Relaxed structures: amorphous SiO2/HfO2 with an oxide layer of 75% Gd and 25% Y

Each slab has the added oxide between SiO2 below and HfO2 above. Learned potentials melted, quenched and relaxed it. DFT then relaxed only its middle, for up to 12 steps.

A slab (Gd6Hf24O108Si24Y2), relaxed in r2SCAN:
164
Lattice="10.5 0 0 0 10.5 0 0 0 29" pbc="T T F"
O 1.267 0.123 5.092
O 0.49 7.967 5.196
O 6.557 0.323 5.286
O 2.345 2.781 5.263
O 9.202 10.196 5.332
O 3.813 0.568 5.404
O 9.549 5.747 5.584
Si 2.338 1.19 5.721
O 1.743 5.409 5.749
O 5.148 8.707 5.692
Si 0.176 9.542 5.664
O 7.135 4.186 5.91
Si 5.132 10.328 5.949
O 4.388 4.452 5.977
Si 0.481 6.482 5.982
O 7.004 6.656 6.005
Si 2.765 4.144 6.119
Si 7.849 10.387 6.217
Si 8.097 5.47 6.285
Si 6.256 7.944 6.624
Si 5.749 4.013 6.8
O 7.51 8.94 6.888
O 1.971 1.234 7.305
O 0.181 9.492 7.278
O 5.652 2.505 7.354
O 7.8 0.941 7.478
O 5.297 0.058 7.574
O 0.517 6.892 7.556
O 2.685 3.723 7.689
O 8.501 5.274 7.861
O 5.387 7.601 7.954
Si 6.307 1.23 8.126
O 5.978 4.854 8.191
Si 0.326 8.301 8.346
Si 2.272 2.344 8.434
Si 7.402 5.064 9.04
O 1.759 8.457 8.982
O 9.598 8.223 9.379
O 3.296 1.714 9.505
O 1.091 2.497 9.601
Si 5.23 7.923 9.554
O 6.436 1.43 9.712
O 7.723 3.742 9.912
O 4.043 8.944 9.941
O 7.877 6.287 10.055
O 6.511 8.778 10.094
Si 2.489 8.914 10.318
O 5.06 6.59 10.499
Si 8.993 7.342 10.594
Si 2.051 1.485 10.696
Si 7.334 2.343 10.716
O 1.931 10.367 10.678
O 8.778 1.779 11.111
O 10.249 6.646 11.412
O 2.176 7.755 11.406
Gd 10.216 3.708 11.5
O 8.409 8.41 11.69
Si 6.848 8.924 11.689
O 0.779 1.764 11.931
O 3.065 1.928 11.947
O 6.422 2.713 12.032
Si 5.296 6.432 12.149
Si 0.82 7.632 12.3
O 6.866 10.387 12.32
O 6.45 5.32 12.366
O 0.362 9.157 12.512
O 5.92 7.917 12.557
Gd 9.413 0.197 12.675
O 8.619 3.936 12.847
Y 4.732 0.773 12.997
O 1.455 3.992 12.993
Si 7.019 3.958 13.047
O 4.074 6.12 13.099
Si 1.988 2.442 13.163
O 1.078 7.094 13.781
O 3.527 9.636 13.756
O 3.437 2.544 14.203
O 1.144 1.584 14.349
O 6.525 3.65 14.53
Gd 2.571 5.738 14.556
O 9.533 9.909 14.741
Gd 1.646 9.356 14.805
O 5.487 0.478 14.92
Gd 4.97 9.003 15.561
O 7.31 8.565 15.816
Hf 2.334 2.255 15.876
O 2.944 7.735 15.934
Si 8.44 9.753 15.924
Y 5.949 2.198 15.974
O 2.662 0.312 16.201
O 7.799 0.745 16.247
O 2.34 4.247 16.174
O 4.053 2.344 17.27
O 9.254 9.477 17.398
O 4.258 9.375 17.784
O 1.655 2.3 17.929
O 4.096 5.927 17.877
O 6.779 6.153 17.928
O 9.388 6.194 17.878
O 6.784 2.431 17.982
O 9.413 2.401 17.969
O 1.646 9.359 18.036
O 1.604 6.011 18.053
Hf 2.915 7.635 18.131
Hf 2.92 0.522 18.231
Hf 2.841 4.331 18.182
Gd 8.233 4.316 18.159
Hf 8.061 7.74 18.219
O 6.923 9.532 18.238
Hf 8.171 0.793 18.311
Hf 5.501 5.947 19.446
Hf 0.286 2.468 19.469
O 4.392 4.087 19.509
Hf 0.202 6.071 19.475
Hf 5.493 9.412 19.541
O 9.696 0.59 19.646
O 4.441 0.747 19.557
Hf 5.568 2.473 19.578
O 4.357 7.695 19.645
O 9.566 7.894 19.637
Hf 0.345 9.433 19.558
O 9.759 4.271 19.701
O 1.72 0.665 19.943
O 1.719 4.135 19.888
O 6.963 0.838 20.009
O 6.874 4.233 19.959
O 1.649 7.706 19.963
O 6.898 7.671 19.962
O 0.537 2.461 21.606
O 5.783 2.466 21.611
O 0.528 5.965 21.61
O 5.78 5.96 21.597
O 0.53 9.455 21.612
O 5.783 9.456 21.605
O 3.061 2.459 21.805
O 8.309 2.463 21.8
O 3.054 5.96 21.798
O 8.307 5.963 21.809
O 3.058 9.458 21.8
O 8.308 9.464 21.813
Hf 1.945 0.709 22.091
Hf 7.196 0.713 22.095
Hf 1.944 4.21 22.089
Hf 7.193 4.213 22.09
Hf 1.94 7.71 22.094
Hf 7.195 7.712 22.09
Hf 4.529 2.46 23.194
Hf 9.78 2.462 23.189
Hf 4.531 5.959 23.181
Hf 9.778 5.962 23.197
Hf 4.529 9.457 23.187
Hf 9.781 9.461 23.199
O 0.574 0.712 23.562
O 3.383 0.708 23.618
O 5.822 0.709 23.563
O 8.634 0.718 23.623
O 0.573 4.213 23.562
O 3.382 4.211 23.615
O 5.823 4.217 23.562
O 8.631 4.21 23.619
O 0.572 7.712 23.572
O 3.382 7.71 23.614
O 5.822 7.706 23.558
O 8.63 7.713 23.624

A slab (Gd6Hf24O108Si24Y2), relaxed in r2SCAN:
164
Lattice="10.5 0 0 0 10.5 0 0 0 29" pbc="T T F"
O 7.506 3.908 5.003
O 5.923 6.235 5.193
O 10.264 2.8 5.281
Si 8.931 3.667 5.79
O 4.933 3.802 5.837
Si 6.281 4.722 5.765
O 3.517 6.931 5.822
O 5.306 8.948 5.835
O 1.143 0.468 5.911
O 2.437 2.69 5.917
O 4.754 1.205 6.129
O 9.44 5.187 6.099
Si 5.055 7.336 6.059
Si 0.943 2.064 6.196
O 1.452 8.335 6.317
Si 3.985 2.627 6.466
O 1.377 5.684 6.642
Si 2.263 7.018 6.825
Si 4.836 10.209 6.794
Si 1.723 9.815 6.896
O 8.547 2.899 7.172
O 3.308 9.922 7.221
O 6.855 5.044 7.254
Si 10.419 5.594 7.321
O 5.298 7.05 7.646
O 0.447 2.175 7.766
O 3.798 2.827 8.07
O 10.167 6.987 8.097
O 5.816 10.239 8.099
Si 6.586 6.3 8.238
O 7.691 7.498 8.303
O 1.031 9.946 8.318
Si 9.658 3 8.351
O 2.628 7.058 8.406
O 10.247 4.505 8.503
Si 9.08 7.541 9.201
Si 3.798 2.701 9.648
O 9.588 9.015 9.622
O 9.078 2.46 9.739
O 6.304 5.735 9.706
Si 5.6 10.494 9.685
Si 0.586 9.582 9.814
O 4.523 1.265 9.959
Si 2.535 7.069 9.985
O 2.331 2.53 10.299
O 4.472 3.989 10.315
O 1.837 8.505 10.339
O 6.932 0.429 10.436
O 4.88 9.311 10.484
O 4.038 6.733 10.555
O 8.994 6.795 10.639
Si 5.07 5.429 10.696
O 1.639 5.941 10.685
O 0.859 0.197 10.883
Gd 3.016 10.423 11.29
Si 9.035 2.534 11.392
Si 1.655 2.713 11.785
O 0.081 2.797 11.804
O 8.04 3.65 11.939
Si 7.25 0.332 12.043
O 8.688 1.075 12.074
O 5.504 5.602 12.209
Si 1.493 5.575 12.282
Si 9.407 6.903 12.254
O 2.153 4.104 12.462
O 10.408 5.627 12.538
Gd 5.236 7.956 12.456
O 7.129 9.293 12.558
O 2.36 1.573 12.704
O 10.097 8.284 12.742
O 3.413 9.004 12.807
O 6.199 1.146 13.008
O 8.143 6.648 13.217
O 2.263 6.515 13.335
Y 7.062 4.709 13.52
Gd 1.471 8.59 13.921
O 6.05 7.079 14.518
Gd 7.801 8.544 14.683
Y 2.422 1.71 14.85
O 7.079 3.128 14.947
Hf 6.44 1.332 14.966
O 2.466 10.13 15.201
O 4.464 5.077 15.307
O 5.977 9.79 15.339
O 8.336 0.44 15.422
O 0.69 7.302 15.515
Gd 2.331 5.723 15.583
O 0.317 1.58 15.699
O 1.651 3.658 15.665
Si 5.129 6.475 15.726
O 4.503 1.766 15.793
O 3.865 7.502 15.965
Si 9.683 0.59 16.305
Gd 4.138 9.64 16.497
O 8.505 7.676 16.645
O 10.302 9.659 16.657
O 6.017 6.363 17.083
Hf 0.647 3.018 17.234
Hf 0.017 7.779 17.294
O 9.865 4.441 17.502
O 9.515 1.453 17.73
O 1.75 6.429 17.711
Hf 4.348 2.365 17.754
O 2.688 0.864 17.865
O 5.46 0.671 18.04
O 2.565 3.511 18.043
O 5.941 3.516 18.021
Hf 7.447 7.01 18.21
O 9.431 6.753 18.763
O 6.687 8.591 18.941
O 3.672 8.701 18.924
O 1.089 8.623 19.008
Hf 9.591 4.877 19.405
Hf 2.453 7.111 19.356
Hf 2.305 10.238 19.401
O 0.412 3.142 19.493
Hf 5.867 10.163 19.64
Hf 9.376 1.595 19.702
O 8.205 3.248 19.741
O 4.29 3.031 19.891
Hf 6.265 3.817 19.863
O 7.396 5.591 19.892
Hf 2.482 3.853 20.006
O 3.71 5.614 20.077
O 0.604 0.611 20.186
O 7.615 0.602 20.151
O 0.92 5.588 20.171
O 4.056 0.36 20.282
O 2.38 2.079 21.789
O 5.881 2.083 21.789
O 9.381 2.078 21.791
O 2.379 7.326 21.773
O 5.877 7.33 21.773
O 9.383 7.327 21.777
O 2.38 4.797 21.974
O 5.882 4.802 21.976
O 9.384 4.797 21.972
O 2.379 10.052 21.981
O 5.881 10.055 21.984
O 9.38 10.051 21.98
Hf 0.63 0.666 22.272
Hf 4.13 0.666 22.271
Hf 7.631 0.667 22.274
Hf 0.632 5.914 22.255
Hf 4.13 5.913 22.255
Hf 7.634 5.913 22.253
Hf 2.381 3.329 23.372
Hf 5.882 3.331 23.371
Hf 9.383 3.331 23.371
Hf 2.379 8.572 23.363
Hf 5.88 8.573 23.363
Hf 9.38 8.575 23.364
O 0.634 2.032 23.748
O 4.132 2.031 23.747
O 7.632 2.034 23.748
O 0.633 7.277 23.732
O 4.129 7.276 23.73
O 7.629 7.279 23.726
O 0.631 4.476 23.79
O 4.13 4.474 23.788
O 7.634 4.476 23.786
O 0.628 9.719 23.794
O 4.128 9.717 23.792
O 7.631 9.719 23.796

A slab (Gd6Hf24O108Si24Y2), relaxed in r2SCAN:
164
Lattice="10.5 0 0 0 10.5 0 0 0 29" pbc="T T F"
O 0.204 5.249 5.154
O 2.096 7.242 5.287
O 9.776 2.42 5.408
O 10 7.893 5.509
O 7.37 8.236 5.492
O 7.091 1.838 5.554
O 4.869 7.239 5.623
O 8.949 10.359 5.617
Si 0.604 6.722 5.774
Si 8.625 1.405 6.04
Si 10.411 3.842 5.99
Si 3.409 7.758 6.131
Si 8.78 8.806 6.09
O 4.255 3.054 6.159
O 3.461 9.398 6.156
Si 6.324 7.329 6.344
Si 5.748 2.313 6.441
O 7.015 5.874 6.534
O 1.421 3.504 6.573
O 9.135 4.276 6.903
O 5.224 0.851 6.963
O 2.651 1.291 7.149
Si 2.862 2.906 7.08
Si 3.783 0.12 7.187
O 6.499 3.457 7.313
Si 7.624 4.631 7.357
O 0.657 6.54 7.391
O 3.221 7.095 7.61
O 8.755 1.414 7.683
O 8.639 8.682 7.739
O 6.136 8.044 7.808
Si 1.826 6.92 8.433
O 3.176 3.6 8.539
O 3.758 9.966 8.648
Si 7.291 8.768 8.698
O 7.843 4.937 8.921
O 7.026 10.352 8.946
Si 8.052 1.114 9.156
O 1.798 8.263 9.447
O 1.917 5.749 9.588
O 7.29 2.435 9.713
Si 2.79 4.308 9.91
Si 2.985 9.402 9.929
O 9.62 3.45 10.023
O 7.455 7.801 9.951
Si 8.038 3.855 10.127
O 9.019 0.627 10.382
O 1.736 3.292 10.563
O 2.232 0.054 10.813
O 4.059 4.649 10.757
O 4.065 8.722 10.935
Si 0.255 3.393 11.18
O 7.566 4.464 11.543
Si 7.863 7.7 11.507
Gd 0.975 6.861 11.686
O 9.308 7.037 11.707
O 0.16 4.821 11.934
O 7.918 9.312 11.895
O 0.033 9.671 11.879
Si 9.119 10.476 11.87
O 0.001 2.154 12.151
Gd 5.333 5.286 12.336
Si 1.516 10.219 12.254
O 6.772 7.054 12.484
Si 3.784 8.373 12.545
O 2.152 8.732 12.635
O 3.795 6.81 12.726
O 8.839 0.497 13.375
Gd 8.925 5.236 13.37
O 1.657 0.612 13.575
O 4.496 9.367 13.601
O 6.175 1.364 13.742
O 0.837 6.473 13.829
Gd 6.715 9.843 13.785
O 5.73 3.948 14.043
Y 10.294 2.027 14.236
O 8.282 3.145 14.188
O 2.918 4.643 14.332
Si 6.735 2.71 14.453
O 0.209 4.117 14.577
O 8.732 7.295 14.626
Si 1.454 5.163 14.671
Y 3.073 0.153 15.334
Gd 0.222 7.701 15.698
Gd 4.215 3.696 15.835
O 6.887 8.89 15.78
Si 7.666 7.44 15.85
O 2.5 2.169 15.956
O 6.394 2.463 16.034
O 6.893 6.044 16.015
O 1.645 9.283 16.007
O 1.435 5.884 16.141
O 8.55 7.711 17.235
O 3.169 0.293 17.626
O 8.282 0.568 17.673
O 3.027 4.146 17.717
O 5.777 0.467 17.802
O 0.595 0.599 17.829
O 8.162 3.969 17.801
O 5.576 4.123 17.769
O 0.535 3.944 17.881
O 3.04 7.517 17.859
O 0.541 7.566 17.897
Hf 7.052 2.224 18.015
Hf 1.799 2.296 17.982
Hf 6.944 5.627 18.047
O 5.982 7.544 18.027
Hf 7.029 9.375 18.043
Hf 1.822 5.792 18.181
Hf 1.88 9.272 18.166
Hf 4.426 0.489 19.305
Hf 9.675 0.57 19.278
Hf 9.618 3.99 19.293
O 8.512 5.898 19.34
Hf 4.437 7.53 19.345
Hf 9.646 7.56 19.35
O 3.259 2.237 19.374
Hf 4.352 4.04 19.372
O 8.509 9.233 19.417
O 8.52 2.245 19.529
O 3.27 5.77 19.634
O 3.297 9.284 19.642
O 5.788 2.298 19.704
O 0.528 2.265 19.774
O 5.779 5.696 19.783
O 0.51 5.788 19.77
O 0.534 9.308 19.767
O 5.816 9.348 19.769
O 4.627 0.53 21.425
O 9.879 0.531 21.424
O 4.627 4.031 21.427
O 9.878 4.03 21.422
O 4.628 7.529 21.423
O 9.877 7.536 21.423
O 1.907 0.535 21.619
O 7.157 0.528 21.624
O 1.906 4.034 21.62
O 7.154 4.027 21.62
O 1.905 7.536 21.616
O 7.155 7.532 21.622
Hf 0.792 2.284 21.907
Hf 6.041 2.277 21.91
Hf 0.792 5.785 21.904
Hf 6.042 5.779 21.909
Hf 0.789 9.285 21.905
Hf 6.041 9.28 21.91
Hf 3.375 0.531 23.01
Hf 8.629 0.529 23.012
Hf 3.378 4.032 23.012
Hf 8.629 4.029 23.007
Hf 3.375 7.533 23.007
Hf 8.628 7.532 23.01
O 2.23 2.284 23.436
O 4.672 2.28 23.384
O 7.482 2.28 23.437
O 9.923 2.283 23.38
O 2.232 5.785 23.431
O 4.674 5.784 23.383
O 7.484 5.779 23.432
O 9.924 5.784 23.377
O 2.225 9.284 23.435
O 4.666 9.28 23.378
O 7.477 9.281 23.443
O 9.919 9.285 23.379

A slab (Gd6Hf24O108Si24Y2), relaxed in r2SCAN:
164
Lattice="10.5 0 0 0 10.5 0 0 0 29" pbc="T T F"
O 7.592 0.254 5.214
O 5.003 0.852 5.204
O 8.409 8.034 5.219
O 10.147 10.115 5.44
O 2.281 0.068 5.49
O 7.334 5.437 5.591
O 4.732 4.597 5.654
Si 8.635 9.6 5.741
O 6.743 2.852 5.759
Si 6.46 1.243 5.874
O 2.041 4.934 5.927
Si 3.574 0.929 6.002
O 3.147 2.494 5.957
O 9.927 5.965 6.024
Si 8.407 6.592 6.05
Si 6.264 4.363 6.209
Si 3.355 4.049 6.342
Si 0.918 10.482 6.388
Si 0.693 5.272 6.795
O 0.814 1.424 7.111
O 8.428 9.501 7.351
O 3.861 0.274 7.478
O 6.341 0.931 7.467
O 0.218 3.897 7.46
O 7.872 6.981 7.542
O 0.94 9.397 7.592
O 5.873 8.886 7.658
O 6.105 4.55 7.841
O 3.555 4.084 7.968
O 1.153 6.205 8.023
Si 7.405 8.448 8.046
Si 5.293 10.36 8.119
Si 0.314 2.493 8.201
O 9.287 2.164 8.594
Si 4.897 4.13 8.882
Si 0.887 9.186 9.164
O 1.167 2.79 9.56
Si 1.46 6.467 9.594
O 1.865 8.028 9.642
O 9.938 8.628 9.579
O 5.081 5.517 9.724
O 7.399 8.538 9.652
O 5.174 10.368 9.726
O 1.327 0.035 9.933
O 5.001 3.01 10.013
Si 8.774 1.706 10.095
O 7.277 2.132 10.239
O 2.711 5.78 10.34
O 4.362 7.94 10.286
Si 8.683 9.035 10.485
O 8.823 0.155 10.616
O 0.198 6.093 10.58
Si 4.192 6.371 10.745
Si 4.712 9.361 10.925
Si 0.851 2.787 11.152
Si 6.199 2.939 11.16
O 9.725 2.442 11.253
Si 1.827 0.111 11.492
O 3.397 10.152 11.613
O 7.002 4.21 11.763
O 1.816 1.704 11.858
O 8.52 8.37 11.93
O 1.015 4.107 12.039
Si 0.504 5.652 12.126
O 4.73 6.288 12.242
O 5.674 9.267 12.217
O 5.682 2.039 12.374
O 0.85 9.837 12.446
O 1.65 6.584 12.778
Gd 6.672 7.045 12.755
O 9.696 5.623 13.113
Y 4.678 0.574 13.421
Gd 8.451 3.679 13.377
Gd 9.475 9.666 13.476
Si 1.56 7.363 14.204
O 0.036 7.965 14.263
O 7.288 5.539 14.366
O 9.943 2.165 14.547
O 2.781 8.309 14.525
O 7.718 8.043 14.615
O 2.994 0.826 14.882
O 7.229 2.681 14.94
Hf 9.121 6.55 15.039
O 5.601 10.186 15.143
O 1.357 6.221 15.377
O 8.656 10.323 15.377
O 2.753 3.961 15.506
Gd 1.519 2.191 15.644
Hf 8.581 1.669 16.029
O 9.011 4.748 16.019
Gd 3.643 9.528 16.04
Y 6.666 4.384 16.168
Hf 7.057 9.317 16.175
Si 2.103 5.149 16.337
O 9.524 7.562 16.66
O 5.364 8.174 16.822
O 7.219 0.671 17.338
O 10.261 1.851 17.325
O 0.93 4.543 17.309
O 7.891 3.037 17.529
O 3.076 5.817 17.467
O 2.411 1.713 17.915
Hf 9.559 4.044 17.989
O 5.951 5.562 17.976
O 3.103 8.734 18.015
O 7.631 8.763 18.062
Hf 4.461 7.104 18.232
O 5.366 2.72 18.437
O 8.862 5.803 18.531
Hf 9.448 7.927 18.534
O 0.238 9.848 18.881
Hf 0.792 1.388 19.046
Hf 7.04 1.851 19.063
O 0.654 7.238 19.261
Hf 3.885 1.885 19.358
Gd 1.761 5.246 19.443
O 0.229 3.271 19.475
O 5.42 0.385 19.555
Hf 7.133 5.713 19.588
Hf 1.894 8.807 19.574
O 5.722 7.442 19.716
Hf 6.641 9.28 19.717
O 7.84 3.75 19.933
O 2.585 0.287 20.027
O 8.05 0.252 20.047
O 3.088 7.123 20.022
O 3.157 3.596 20.062
O 8.195 7.444 20.149
O 1.643 1.97 21.685
O 6.892 1.973 21.696
O 1.64 5.474 21.689
O 6.888 5.476 21.702
O 1.639 8.965 21.685
O 6.886 8.969 21.698
O 4.172 1.969 21.886
O 9.419 1.971 21.89
O 4.17 5.469 21.883
O 9.417 5.471 21.89
O 4.168 8.967 21.891
O 9.415 8.966 21.894
Hf 3.058 0.218 22.168
Hf 8.307 0.219 22.18
Hf 3.056 3.719 22.168
Hf 8.304 3.72 22.183
Hf 3.053 7.217 22.171
Hf 8.301 7.219 22.184
Hf 0.397 1.967 23.273
Hf 5.642 1.968 23.28
Hf 0.391 5.468 23.276
Hf 5.636 5.468 23.283
Hf 0.395 8.965 23.275
Hf 5.64 8.967 23.283
O 1.69 0.215 23.639
O 1.69 3.714 23.642
O 1.69 7.22 23.649
O 4.495 0.22 23.702
O 6.937 0.22 23.651
O 9.75 0.219 23.702
O 4.493 3.721 23.699
O 6.936 3.716 23.657
O 9.749 3.721 23.704
O 4.493 7.215 23.702
O 6.936 7.223 23.663
O 9.748 7.216 23.706

A slab (Gd6Hf24O108Si24Y2), relaxed in r2SCAN:
164
Lattice="10.5 0 0 0 10.5 0 0 0 30" pbc="T T F"
O 1.678 7.81 5.484
O 2.26 10.498 5.717
O 1.025 2.388 5.927
O 9.948 6.637 5.949
O 1.518 5.007 5.982
O 4.038 8.484 6.136
Si 2.509 8.99 6.242
O 7.526 5.428 6.255
Si 1.042 6.544 6.266
Si 2.102 1.363 6.592
O 3.497 2.172 6.582
O 5.216 6.1 6.617
O 5.687 0.768 6.742
O 5.747 3.474 6.657
Si 0.705 3.779 6.702
O 9.637 4.157 6.675
Si 9.001 5.64 6.804
Si 6.244 4.941 7.103
Si 4.938 7.596 7.145
Si 4.978 2.168 7.197
O 6.199 8.6 7.417
O 2.074 9.091 7.795
O 1.365 6.654 7.865
Si 6.011 10.142 7.883
O 1.629 1.094 8.141
O 0.963 3.523 8.304
O 8.922 6.267 8.296
O 4.189 7.248 8.513
O 7.383 0.137 8.551
O 9.574 1.588 8.6
O 6.573 4.87 8.71
O 4.911 2.234 8.84
Si 1.471 7.997 8.79
Si 0.591 2.062 8.944
O 4.709 10.22 8.909
O 10.448 8.305 9.217
Si 8.236 1.189 9.419
Si 9.308 7.21 9.535
O 7.47 2.568 9.708
Si 4.605 1.018 9.935
Si 6.834 4 10.082
Si 3.927 7.412 10.087
O 8.119 8.155 10.077
O 2.355 7.893 10.166
O 0.712 2.132 10.515
O 9.959 6.28 10.69
O 8.524 0.296 10.761
O 3.223 1.083 10.774
O 4.072 6.009 10.787
O 5.44 3.849 10.913
O 4.917 8.4 10.898
O 2.63 3.919 10.992
O 7.951 4.691 11.049
O 5.747 0.922 11.128
Si 8.475 9.25 11.27
Si 4.066 4.55 11.455
Si 1.287 3.209 11.573
Si 9.345 5.209 11.743
O 0.048 4.141 11.969
O 9.775 8.914 12.092
Si 5.654 8.559 12.322
O 7.248 8.852 12.295
Si 2.819 1.103 12.404
Si 5.524 0.856 12.763
O 1.742 2.27 12.803
O 2.288 10.181 12.826
O 4.107 4.675 13.038
Gd 1.114 8.459 13.005
O 4.18 1.67 13.123
O 5.09 9.822 13.12
O 9.057 5.869 13.164
O 5.538 7.236 13.238
O 6.796 1.325 13.649
O 2.41 6.917 14.044
Y 7.499 6.76 14.226
Hf 4.211 6.089 14.401
O 6.078 5.506 15.218
O 0.504 8.868 15.155
Si 6.781 1.252 15.302
O 5.559 0.361 15.778
O 7.67 8.227 15.77
O 6.668 2.767 15.906
O 3.733 4.872 15.944
O 4.208 7.621 15.94
O 8.221 0.819 15.985
Gd 2.028 7.622 16.117
Gd 9.366 9.382 16.451
Gd 5.765 8.895 16.611
Hf 5.552 4.203 16.71
Gd 2.074 3.86 16.911
O 1.038 5.874 16.91
O 0.338 2.39 17.297
Gd 8.493 2.747 17.419
O 7.52 4.819 17.419
O 4.037 2.747 17.466
O 9.469 7.489 18.06
O 6.063 7.394 18.439
O 2.567 7.689 18.472
O 5.644 10.132 18.541
O 9.834 10.215 18.503
O 5.316 4.943 18.622
Hf 7.943 6.356 18.702
O 2.528 0.624 18.762
O 2.548 5.111 18.805
O 9.707 5.065 18.829
Hf 4.55 1.344 18.866
Hf 0.742 6.456 18.876
Hf 0.571 1.259 18.971
O 6.377 2.486 18.952
Hf 4.236 6.625 19.086
O 9.197 2.306 19.471
O 1.065 2.841 20.167
Hf 5.915 3.912 20.227
O 7.862 7.907 20.194
O 0.572 7.997 20.184
Y 2.534 9.315 20.182
O 4.184 2.765 20.334
Hf 6.121 9.204 20.281
Hf 9.457 9.227 20.28
Hf 9.748 3.912 20.404
Hf 2.631 4.002 20.446
O 4.424 8.009 20.448
O 7.738 4.976 20.52
O 4.468 0.128 20.739
O 0.626 0.111 20.767
O 0.858 5.315 20.795
O 4.29 5.351 20.813
O 7.763 10.405 20.802
O 2.545 4.138 22.43
O 6.047 4.138 22.432
O 9.547 4.139 22.434
O 2.547 9.388 22.419
O 6.044 9.39 22.42
O 9.547 9.393 22.418
O 2.546 1.414 22.614
O 6.046 1.414 22.618
O 9.546 1.419 22.616
O 2.547 6.662 22.625
O 6.047 6.662 22.623
O 9.547 6.665 22.614
Hf 0.795 0.299 22.901
Hf 4.295 0.298 22.9
Hf 7.796 0.301 22.901
Hf 0.795 5.547 22.914
Hf 4.296 5.548 22.916
Hf 7.797 5.547 22.916
Hf 2.546 2.88 24.01
Hf 6.046 2.88 24.012
Hf 9.546 2.881 24.014
Hf 2.547 8.136 24.006
Hf 6.047 8.137 24.006
Hf 9.547 8.135 24.001
O 0.796 1.731 24.432
O 4.294 1.731 24.43
O 7.796 1.731 24.434
O 0.797 4.173 24.386
O 4.295 4.173 24.385
O 7.795 4.173 24.388
O 0.792 6.986 24.436
O 4.297 6.986 24.439
O 7.8 6.987 24.436
O 0.795 9.426 24.372
O 4.294 9.427 24.373
O 7.793 9.426 24.369

A slab (Gd6Hf24O108Si24Y2), relaxed in r2SCAN:
164
Lattice="10.5 0 0 0 10.5 0 0 0 29" pbc="T T F"
O 0.426 2.668 5.043
O 5.72 2.302 5.108
O 3.056 2.138 5.165
O 8.345 2.953 5.195
O 6.562 4.777 5.673
Si 6.883 3.196 5.803
Si 9.728 3.36 5.903
Si 4.426 1.811 5.956
Si 1.737 2.535 5.998
O 10.031 4.957 6.028
O 4.343 6.039 5.997
O 3.531 8.483 6.076
O 1.696 6.511 6.176
O 4.562 0.267 6.332
Si 3.181 6.99 6.578
Si 5.746 5.693 6.722
O 1.871 3.975 6.767
Si 0.891 5.282 6.868
O 1.403 1.349 7.074
O 6.633 6.939 7.21
Si 4.098 9.515 7.199
O 4.299 2.592 7.379
O 6.863 2.815 7.397
O 9.836 2.84 7.457
O 9.449 0.381 7.932
Si 0.095 1.511 8.03
O 5.412 4.876 8.083
O 5.341 8.984 8.088
Si 5.512 3.273 8.198
O 3.284 7.019 8.212
O 7.892 8.933 8.26
O 0.522 5.616 8.407
Si 6.588 8.017 8.414
O 2.936 9.624 8.35
Si 8.442 10.234 8.99
Si 2.74 8.292 9.29
O 7.142 0.608 9.351
O 0.709 1.111 9.51
O 5.441 2.646 9.683
O 1.203 8.734 9.749
O 2.139 4.144 9.81
O 6.666 7.217 9.795
Si 0.728 5.016 9.876
Si 6.672 1.803 10.338
O 7.874 2.906 10.251
O 9.37 9.96 10.31
Si 0.516 10.156 10.306
O 9.85 4.394 10.398
O 3.587 8.046 10.681
Si 8.511 4.01 11.196
O 1.283 5.821 11.225
Si 2.569 4.741 11.291
Si 7.111 6.909 11.299
O 7.603 5.354 11.502
O 3.836 5.644 11.703
O 8.423 7.793 11.748
O 6.514 1.255 11.811
O 0.98 10.363 11.822
Si 4.141 7.246 12.025
O 2.441 3.386 12.187
O 5.782 7.267 12.153
O 8.685 3.383 12.693
Gd 8.056 1.153 13.288
Si 8.663 8.208 13.307
O 3.625 7.814 13.469
Si 3.087 3.111 13.633
O 4.573 2.567 13.696
O 7.771 9.488 13.733
Gd 1.097 10.218 13.883
O 10.179 8.305 13.965
O 7.883 6.99 14.079
O 2.983 4.638 14.286
Gd 8.665 4.983 14.262
O 0.271 4.477 14.441
O 10.039 1.046 14.47
O 2.281 1.973 14.6
O 6.886 1.556 15.108
Si 1.638 5.074 15.068
O 1.587 6.655 15.367
Gd 4.573 1.478 15.515
Y 3.529 7.765 15.704
Gd 6.942 8.329 15.656
Gd 0.3 2.494 15.882
O 8.511 3.503 16.026
O 1.711 9.247 16.005
O 5.141 9.746 16.08
Hf 10.485 7.825 16.184
Si 7.173 2.59 16.322
O 9.048 6.206 16.256
O 5.523 6.554 16.273
O 8.926 9.021 16.263
O 5.712 3.342 16.429
O 1.776 4.232 16.44
O 7.447 1.658 17.638
Hf 5.229 5.097 17.638
O 3.568 0.903 17.692
O 0.289 0.998 17.695
O 3.378 6.239 17.786
Hf 9.036 5.039 17.891
O 0.38 6.284 17.919
O 3.544 8.818 18.035
O 6.926 8.96 18.012
O 0.021 3.644 18.059
O 0.22 8.833 18.05
Y 8.875 10.248 18.12
O 3.685 3.755 18.159
O 7.14 4.401 18.213
Hf 5.164 10.034 18.192
Hf 1.863 10.176 18.185
Hf 1.908 4.883 18.369
O 5.504 6.444 19.244
O 8.714 6.513 19.242
O 5.492 1.148 19.371
Hf 3.738 2.285 19.5
Hf 7.193 2.647 19.534
Hf 3.603 7.436 19.526
O 1.923 1.122 19.642
Hf 0.11 2.255 19.559
Hf 0.162 7.522 19.571
Hf 7.105 7.681 19.599
O 8.883 1.264 19.715
O 1.905 6.361 19.893
O 1.863 8.916 19.94
O 1.845 3.63 19.993
O 8.904 3.756 20.012
O 5.283 8.9 19.987
O 8.867 8.888 19.998
O 5.398 3.571 20.064
O 0.124 2.501 21.645
O 3.626 2.501 21.642
O 7.133 2.499 21.646
O 7.129 7.748 21.637
O 0.123 7.752 21.635
O 3.625 7.753 21.636
O 0.121 5.026 21.837
O 3.623 5.025 21.839
O 7.126 5.025 21.838
O 0.123 10.279 21.829
O 3.627 10.279 21.831
O 7.127 10.276 21.827
Hf 1.871 3.912 22.128
Hf 5.374 3.913 22.129
Hf 8.874 3.908 22.132
Hf 1.873 9.165 22.115
Hf 5.375 9.162 22.119
Hf 8.875 9.159 22.115
Hf 0.123 1.244 23.225
Hf 3.626 1.248 23.224
Hf 7.127 1.241 23.224
Hf 0.122 6.5 23.221
Hf 3.622 6.501 23.222
Hf 7.125 6.498 23.224
O 1.874 0.097 23.644
O 5.379 0.097 23.647
O 8.873 0.092 23.645
O 1.876 2.538 23.599
O 5.373 2.539 23.599
O 8.875 2.536 23.607
O 1.871 7.792 23.588
O 5.37 7.793 23.594
O 8.874 7.791 23.593
O 8.872 5.349 23.655
O 1.871 5.351 23.652
O 5.374 5.353 23.651
